Relaxed structures: Pm-3m NbO(100) on P6/mmm LaCu2(10-11)

5 cells of NbO(100) on 4 of LaCu2(10-11), with [010] along [1-210]; the film is strained by +1.8% and +1.6% in the plane and −0.5% along its normal. The learned potential PET-MAD placed the film on the substrate, for up to three pairs of terminations. DFT then relaxed up to 6 Å on each side of the interface, with the rest of the substrate held and the rest of the film rigid, and the same atoms of each slab alone.

The interface (40 Cu, 20 La, 45 Nb and 45 O atoms), relaxed in r2SCAN+rVV10:
150
Lattice="4.2833 0 0 0 21.3794 0 0 0 38.4" pbc="T T F"
Cu 2.134 2.304 7.379
Cu 4.276 7.649 7.379
Cu 2.134 12.994 7.379
Cu 4.276 18.339 7.379
La 4.278 0.132 7.501
La 2.136 5.477 7.501
La 4.278 10.821 7.501
La 2.136 16.166 7.501
Cu 4.276 3.255 7.998
Cu 2.134 8.6 7.998
Cu 4.276 13.944 7.998
Cu 2.134 19.289 7.998
Cu 0.002 5.208 9.585
Cu 2.143 10.553 9.585
Cu 0.002 15.898 9.585
Cu 2.143 21.243 9.585
La 2.142 2.937 10.217
La 0 8.282 10.217
La 2.142 13.626 10.217
La 0 18.971 10.217
Cu 0.002 0.725 10.517
Cu 2.143 6.07 10.517
Cu 0.002 11.415 10.517
Cu 2.143 16.76 10.517
Cu 0 2.439 12.34
Cu 2.142 7.784 12.34
Cu 0 13.129 12.34
Cu 2.142 18.474 12.34
La 2.142 0.196 12.785
La 0 5.541 12.785
La 2.142 10.886 12.785
La 0 16.23 12.785
Cu 2.142 3.297 13.23
Cu 0 8.642 13.23
Cu 2.142 13.987 13.23
Cu 0 19.332 13.23
Cu 2.137 5.123 14.941
Cu 4.28 21.203 14.902
Cu 4.28 10.352 14.982
La 0 13.489 15.084
Cu 2.141 15.666 15.225
Cu 0 16.945 15.508
La 2.14 18.922 15.473
La 4.279 2.814 15.714
La 2.136 8.251 15.844
Cu 2.138 11.326 15.762
Cu 2.137 0.656 15.928
Cu 4.277 6.09 15.898
Cu 2.139 13.584 16.868
Cu 4.277 18.329 17.652
La 2.133 5.259 17.878
La 4.275 11.413 17.926
La 4.271 15.653 17.948
La 4.276 21.021 17.902
Cu 4.274 7.821 18.265
Cu 2.133 1.62 18.506
Cu 4.274 3.061 18.697
Cu 2.131 9.335 18.885
Cu 2.133 18.172 18.897
Cu 2.129 13.728 19.163
Nb 4.272 18.14 20.494
Nb 4.271 1.073 20.624
Nb 2.131 3.159 20.587
Nb 4.271 5.277 20.552
Nb 2.131 7.364 20.558
Nb 4.272 9.455 20.59
Nb 2.131 11.566 20.626
O 4.272 11.61 20.638
Nb 4.271 13.753 20.638
Nb 2.13 15.982 20.627
O 4.272 15.951 20.619
O 4.273 20.289 20.554
Nb 2.131 20.362 20.563
O 4.272 7.379 20.754
O 4.272 3.159 20.857
Nb 2.13 18.127 22.637
O 4.272 18.14 22.627
O 2.13 20.255 22.644
Nb 2.13 1.013 22.67
O 4.272 0.996 22.688
O 2.13 3.14 22.694
Nb 2.13 5.275 22.672
O 4.272 5.271 22.672
O 2.13 7.388 22.676
Nb 2.13 9.502 22.695
O 4.272 9.513 22.681
O 2.129 11.663 22.687
Nb 2.13 13.81 22.665
O 4.272 13.801 22.695
O 2.13 15.964 22.679
O 4.272 3.129 24.729
O 4.272 7.398 24.735
O 4.272 11.675 24.728
O 4.272 15.963 24.714
Nb 4.272 18.1 24.741
O 4.272 20.238 24.719
Nb 4.272 0.993 24.775
Nb 2.13 3.138 24.778
Nb 4.271 5.261 24.762
Nb 2.131 7.385 24.773
Nb 4.271 9.538 24.771
Nb 2.13 11.668 24.781
Nb 4.271 13.82 24.776
Nb 2.13 15.972 24.776
Nb 2.13 20.24 24.767
Nb 2.132 0.993 26.778
O 4.271 0.989 26.849
O 2.125 3.132 26.85
Nb 2.132 5.269 26.778
O 4.271 5.265 26.849
O 2.125 7.408 26.85
Nb 2.132 9.545 26.778
O 4.271 9.541 26.849
O 2.125 11.684 26.85
Nb 2.132 13.821 26.778
O 4.271 13.816 26.849
O 2.125 15.96 26.85
Nb 2.132 18.097 26.778
O 4.271 18.092 26.849
O 2.125 20.236 26.85
O 4.272 3.131 28.877
O 4.272 7.407 28.877
O 4.272 11.683 28.877
O 4.272 15.959 28.877
O 4.272 20.234 28.877
Nb 4.272 0.993 29.03
Nb 2.132 3.117 29.029
Nb 4.272 5.269 29.03
Nb 2.132 7.393 29.029
Nb 4.272 9.545 29.03
Nb 2.132 11.669 29.029
Nb 4.272 13.821 29.03
Nb 2.132 15.945 29.029
Nb 4.272 18.097 29.03
Nb 2.132 20.221 29.029
Nb 2.135 1.001 30.913
Nb 2.135 5.277 30.913
Nb 2.135 9.553 30.913
Nb 2.135 13.829 30.913
Nb 2.135 18.105 30.913
O 4.269 0.992 31.039
O 2.127 3.131 31.041
O 4.269 5.268 31.039
O 2.127 7.407 31.041
O 4.269 9.543 31.039
O 2.127 11.682 31.041
O 4.269 13.819 31.039
O 2.127 15.958 31.041
O 4.269 18.095 31.039
O 2.127 20.234 31.041

The strained slab of Pm-3m NbO(100) alone (45 Nb and 45 O atoms), relaxed in r2SCAN+rVV10:
90
Lattice="4.2833 0 0 0 21.3794 0 0 0 24" pbc="T T F"
O 4.274 3.122 6.726
O 4.275 7.398 6.727
O 4.274 11.673 6.727
O 4.275 15.949 6.727
O 4.274 20.225 6.726
Nb 4.264 0.987 7.045
Nb 4.264 5.263 7.045
Nb 4.264 9.539 7.045
Nb 4.264 13.815 7.045
Nb 4.264 18.09 7.045
Nb 2.13 3.137 7.052
Nb 2.13 7.412 7.052
Nb 2.13 11.688 7.052
Nb 2.13 15.964 7.052
Nb 2.13 20.24 7.052
Nb 2.131 0.991 8.982
Nb 2.131 5.267 8.982
Nb 2.13 9.542 8.982
Nb 2.131 13.818 8.982
Nb 2.131 18.094 8.982
O 4.274 0.993 9.06
O 2.127 3.127 9.07
O 4.274 5.269 9.061
O 2.127 7.402 9.07
O 4.274 9.545 9.061
O 2.127 11.678 9.07
O 4.274 13.821 9.061
O 2.127 15.954 9.07
O 4.274 18.097 9.06
O 2.127 20.23 9.07
O 4.272 3.13 11.114
O 4.272 7.406 11.115
O 4.272 11.682 11.114
O 4.272 15.957 11.115
O 4.272 20.233 11.114
Nb 4.268 0.992 11.182
Nb 2.132 3.129 11.198
Nb 4.268 5.268 11.182
Nb 2.132 7.405 11.198
Nb 4.268 9.543 11.182
Nb 2.132 11.681 11.198
Nb 4.268 13.819 11.182
Nb 2.132 15.956 11.198
Nb 4.268 18.095 11.182
Nb 2.132 20.232 11.198
Nb 2.132 0.995 13.186
Nb 2.132 5.271 13.186
Nb 2.132 9.547 13.186
Nb 2.132 13.823 13.186
Nb 2.132 18.099 13.186
O 4.271 0.991 13.257
O 2.124 3.134 13.258
O 4.271 5.267 13.257
O 2.124 7.41 13.258
O 4.271 9.543 13.257
O 2.124 11.686 13.258
O 4.271 13.818 13.257
O 2.124 15.962 13.258
O 4.271 18.094 13.257
O 2.124 20.238 13.258
O 4.272 3.133 15.285
O 4.272 7.409 15.285
O 4.272 11.684 15.285
O 4.272 15.96 15.285
O 4.272 20.236 15.285
Nb 4.272 0.995 15.438
Nb 2.132 3.119 15.437
Nb 4.272 5.271 15.438
Nb 2.132 7.395 15.437
Nb 4.272 9.547 15.438
Nb 2.132 11.671 15.437
Nb 4.272 13.823 15.438
Nb 2.132 15.947 15.437
Nb 4.272 18.099 15.438
Nb 2.132 20.223 15.437
Nb 2.135 1.003 17.32
Nb 2.135 5.279 17.32
Nb 2.135 9.555 17.32
Nb 2.135 13.831 17.32
Nb 2.135 18.107 17.32
O 4.268 0.994 17.447
O 2.127 3.133 17.449
O 4.268 5.269 17.447
O 2.127 7.408 17.449
O 4.268 9.545 17.447
O 2.127 11.684 17.449
O 4.268 13.821 17.447
O 2.127 15.96 17.449
O 4.268 18.097 17.447
O 2.127 20.236 17.449

The interface (40 Cu, 20 La, 45 Nb and 45 O atoms), relaxed in r2SCAN+rVV10:
150
Lattice="4.2833 0 0 0 21.3794 0 0 0 38.4" pbc="T T F"
Cu 2.134 2.304 7.22
Cu 4.276 7.649 7.22
Cu 2.134 12.994 7.22
Cu 4.276 18.339 7.22
La 4.278 0.132 7.343
La 2.136 5.477 7.343
La 4.278 10.821 7.343
La 2.136 16.166 7.343
Cu 4.276 3.255 7.84
Cu 2.134 8.6 7.84
Cu 4.276 13.944 7.84
Cu 2.134 19.289 7.84
Cu 0.002 5.208 9.426
Cu 2.143 10.553 9.426
Cu 0.002 15.898 9.426
Cu 2.143 21.243 9.426
La 2.142 2.937 10.059
La 0 8.282 10.059
La 2.142 13.626 10.059
La 0 18.971 10.059
Cu 0.002 0.725 10.359
Cu 2.143 6.07 10.359
Cu 0.002 11.415 10.359
Cu 2.143 16.76 10.359
Cu 0 2.439 12.182
Cu 2.142 7.784 12.182
Cu 0 13.129 12.182
Cu 2.142 18.474 12.182
La 2.142 0.196 12.627
La 0 5.541 12.627
La 2.142 10.886 12.627
La 0 16.23 12.627
Cu 2.142 3.297 13.072
Cu 0 8.642 13.072
Cu 2.142 13.987 13.072
Cu 0 19.332 13.072
Cu 2.148 5.143 14.807
Cu 0.005 10.396 14.809
Cu 0.001 21.035 14.821
La 0.004 13.417 14.992
Cu 2.144 15.531 15.163
La 2.143 18.66 15.33
La 0.006 2.88 15.387
La 2.149 8.298 15.392
Cu 2.143 0.547 15.71
Cu 2.146 11.339 15.687
Cu 0.008 6.132 15.774
Cu 0.003 16.32 16.041
Cu 2.156 13.477 17.021
Cu 2.149 2.245 17.534
Cu 0.013 8.075 17.608
Cu 0.01 18.138 17.597
Cu 0.018 14.405 17.665
La 0.01 11.323 17.846
La 0.004 21.126 17.801
La 2.157 5.619 17.888
Cu 0.01 3.213 18.333
Cu 2.151 19.032 18.307
Cu 2.156 9.014 18.36
La 2.164 16.082 18.797
O 2.165 5.386 20.348
O 0.023 11.747 20.263
O 2.166 14.056 20.336
O 0.024 16.112 20.316
Nb 0.022 18.355 20.35
O 0.023 20.455 20.297
O 2.169 1.156 20.399
O 0.024 3.283 20.421
O 0.024 7.443 20.394
Nb 0.024 9.473 20.399
O 2.167 9.567 20.363
Nb 0.024 13.892 20.372
O 2.164 18.151 20.35
Nb 0.029 1.234 20.481
Nb 0.023 5.365 20.493
Nb 0.025 11.776 22.328
Nb 2.167 1.134 22.406
Nb 2.165 5.392 22.412
Nb 0.025 7.529 22.432
Nb 2.166 9.656 22.402
O 2.166 11.793 22.422
Nb 2.165 13.93 22.378
Nb 0.025 16.082 22.379
O 2.166 16.094 22.421
Nb 2.165 18.251 22.407
Nb 0.025 20.373 22.366
Nb 0.026 3.261 22.458
O 2.167 3.266 22.531
O 2.166 7.522 22.514
O 2.167 20.373 22.468
O 2.167 1.104 24.529
O 0.024 3.261 24.544
O 2.167 5.399 24.523
O 0.024 7.538 24.535
O 2.167 9.674 24.516
O 0.025 11.809 24.488
Nb 0.025 13.944 24.541
O 2.167 13.945 24.499
O 0.024 16.089 24.503
O 2.167 18.207 24.51
O 0.025 20.365 24.504
Nb 0.025 1.11 24.579
Nb 0.025 5.404 24.586
Nb 0.025 9.688 24.558
Nb 0.025 18.229 24.55
Nb 2.168 1.127 26.596
Nb 0.025 3.25 26.596
O 2.165 3.266 26.618
Nb 2.168 5.403 26.596
Nb 0.025 7.526 26.596
O 2.165 7.542 26.618
Nb 2.168 9.679 26.596
Nb 0.025 11.802 26.596
O 2.165 11.818 26.618
Nb 2.168 13.955 26.596
Nb 0.025 16.078 26.596
O 2.165 16.094 26.618
Nb 2.168 18.231 26.596
Nb 0.025 20.353 26.596
O 2.165 20.37 26.618
O 2.163 1.114 28.704
O 0.016 3.271 28.705
O 2.163 5.39 28.704
O 0.016 7.547 28.705
O 2.163 9.666 28.704
O 0.016 11.823 28.705
O 2.163 13.942 28.704
O 0.016 16.099 28.705
O 2.163 18.218 28.704
O 0.016 20.375 28.705
Nb 0.024 1.135 28.867
Nb 0.024 5.411 28.867
Nb 0.024 9.687 28.867
Nb 0.024 13.963 28.867
Nb 0.024 18.238 28.867
Nb 2.161 1.154 30.737
Nb 0.01 3.243 30.739
Nb 2.161 5.43 30.737
Nb 0.01 7.518 30.739
Nb 2.161 9.706 30.737
Nb 0.01 11.794 30.739
Nb 2.161 13.982 30.737
Nb 0.01 16.07 30.739
Nb 2.161 18.258 30.737
Nb 0.01 20.346 30.739
O 2.158 3.292 31.204
O 2.158 7.568 31.204
O 2.158 11.844 31.204
O 2.158 16.119 31.204
O 2.158 20.395 31.204

The strained slab of Pm-3m NbO(100) alone (45 Nb and 45 O atoms), relaxed in r2SCAN+rVV10:
90
Lattice="4.2833 0 0 0 21.3794 0 0 0 24" pbc="T T F"
O 2.18 1.147 6.601
O 0.039 3.286 6.603
O 2.18 5.422 6.601
O 0.039 7.561 6.603
O 2.18 9.7 6.601
O 0.039 11.837 6.603
O 2.18 13.974 6.601
O 0.039 16.113 6.603
O 2.18 18.251 6.601
O 0.039 20.389 6.603
Nb 0.039 1.15 6.715
Nb 0.039 5.426 6.715
Nb 0.039 9.701 6.715
Nb 0.039 13.977 6.715
Nb 0.039 18.253 6.715
Nb 2.181 1.149 8.605
Nb 0.039 3.284 8.608
Nb 2.181 5.424 8.605
Nb 0.039 7.56 8.608
Nb 2.181 9.7 8.605
Nb 0.039 11.835 8.608
Nb 2.181 13.976 8.605
Nb 0.039 16.111 8.608
Nb 2.181 18.252 8.605
Nb 0.039 20.387 8.608
O 2.181 3.287 8.739
O 2.181 7.562 8.74
O 2.181 11.838 8.739
O 2.181 16.114 8.74
O 2.181 20.39 8.739
O 2.181 1.144 10.756
Nb 0.039 1.152 10.817
O 0.039 3.289 10.761
Nb 0.039 5.428 10.817
O 2.181 5.42 10.756
O 0.039 7.565 10.761
Nb 0.039 9.704 10.817
O 2.181 9.696 10.756
O 0.039 11.841 10.761
Nb 0.039 13.98 10.817
O 2.181 13.972 10.756
O 0.039 16.117 10.761
O 2.181 18.248 10.756
Nb 0.039 18.256 10.817
O 0.039 20.393 10.761
Nb 2.182 1.156 12.83
Nb 0.04 3.278 12.831
Nb 2.182 5.432 12.83
Nb 0.04 7.554 12.831
Nb 2.182 9.707 12.83
Nb 0.04 11.83 12.831
Nb 2.182 13.983 12.83
Nb 0.04 16.106 12.831
Nb 2.182 18.259 12.83
Nb 0.04 20.382 12.831
O 2.18 3.295 12.853
O 2.18 7.571 12.853
O 2.18 11.846 12.853
O 2.18 16.122 12.853
O 2.18 20.398 12.853
O 2.178 1.142 14.939
O 0.03 3.299 14.939
O 2.178 5.418 14.939
O 0.03 7.575 14.939
O 2.178 9.694 14.939
O 0.03 11.851 14.939
O 2.178 13.97 14.939
O 0.03 16.127 14.939
O 2.178 18.246 14.939
O 0.03 20.403 14.939
Nb 0.038 1.163 15.102
Nb 0.038 5.439 15.102
Nb 0.038 9.715 15.102
Nb 0.038 13.991 15.102
Nb 0.038 18.267 15.102
Nb 2.175 1.183 16.971
Nb 0.024 3.271 16.974
Nb 2.175 5.458 16.971
Nb 0.024 7.547 16.974
Nb 2.175 9.734 16.971
Nb 0.024 11.822 16.974
Nb 2.175 14.01 16.971
Nb 0.024 16.098 16.974
Nb 2.175 18.286 16.971
Nb 0.024 20.374 16.974
O 2.172 3.32 17.439
O 2.172 7.596 17.439
O 2.172 11.872 17.439
O 2.172 16.148 17.439
O 2.172 20.424 17.439
